Tetragonal BaMoN2 from first principles

This crystal was built from BaTiN2 (P4/nmm; itself a constructed crystal) by replacing Ti by Sn, then replacing Sn by Mo.

How was it computed?
Our DFT code relaxed the cell in r2SCAN, with our DFT code's soft PAW datasets, plane waves to 500 eV, Gaussian smearing of 0.1 eV. A copy was also relaxed with the hybrid HSE06 (our DFT code), PBEsol (our DFT code) and the machine-learned potential PET-MAD-S 1.6.

Computing times, on virtual CPUs of a shared AMD EPYC server
Method | k-points | One run
r2SCAN (our DFT code) | 9×9×5 | 40 s on 1 CPU
r2SCAN (VASP) | 9×9×5 | not given
PBEsol (our DFT code) | 9×9×5 | 19 s on 1 CPU
SCAN (VASP) | 9×9×5 | not given
MS-B86bl (VASP) | 9×9×5 | not given
HSE06 (our DFT code) | 9×9×5 | 98 s on 6 CPUs
PET-MAD-S 1.6 | n/a | 1.4 s on 1 CPU
PBEsol+DMFT (w2dynamics) | 8×8×4 | not given
One run is the wall time to compute the 8-atom cell from scratch, at fixed geometry with those k-points, plus any analysis of its bands, orbitals and charges, which differs between methods. DMFT's k-points and times are for primitive cells, which can have fewer atoms, and one run covers its bands and all the iterations of its loop.

A machine-learned potential finds that this structure, once disturbed, distorts and gains at least 71 meV per atom. HSE06 tends to make a metal's bands too wide and its moments too large, so a GGA is often nearer to measurement. The density of states is a broadened average over interpolated bands, and can be 20% or more from the value at the Fermi level itself.

Where are the atoms?
The crystal is tetragonal (P4/nmm). Its primitive cell in POSCAR format:
BaMoN2
1.0
4.0247 0 0
0 4.0247 0
0 0 8.1191
N Mo Ba
4 2 2
Direct
0 0 0
0.5 0.5 0
0.5 0 0.6897
0 0.5 0.3103
0.5 0 0.9126
0 0.5 0.0874
0.5 0 0.3334
0 0.5 0.6666

What is known of its stability?
At 0 K, r2SCAN finds it unstable, with imaginary vibration at the zone centre (down to 454i cm⁻¹).

What does the calculation predict?
Method | Formation energy (eV/atom) | Volume per atom (Å³) | Density of states at E_F (states/eV per atom) | Highest phonon at Γ (cm⁻¹)
r2SCAN | −0.638 | 16.44 | 0.94 | 723
HSE06 | −0.436 | 16.44 | 0.43 | 845
PBEsol | −0.621 | 15.94 | 0.82 | 700
PET-MAD-S 1.6 | −0.755 | 16.63 | n/a | 776

It has no band gap in r2SCAN, and the states at the Fermi level are mainly Mo d. It has none in HSE06 either. r2SCAN+SOC in our DFT code has no result, as its electronic state failed the program's own checks. Dynamical mean-field theory (PBEsol+DMFT in w2dynamics; U = 3.7 eV and J = 0.53 eV on Mo d; a static U of 6 eV on N p) describes the paramagnet at 600 K. Such results depend on U and J, and some true Mott insulators stay metals. The paramagnet is a metal whose quasiparticles are damped, so its mass enhancement is rough. It has a mass enhancement of 1.7 and no large unscreened d moment.